Relaxed crystal structures

HfO2 (P21/c), relaxed in LDA:
{"group": "P2_1/c", "cell": {"a": 5.047, "b": 5.14, "c": 5.214, "beta": 99.57}, "sites": [["Hf", "4e", 0.2222, 0.0427, 0.2917], ["O", "4e", 0.0537, 0.7414, 0.5186], ["O", "4e", 0.4269, 0.1588, 0.6625]]}
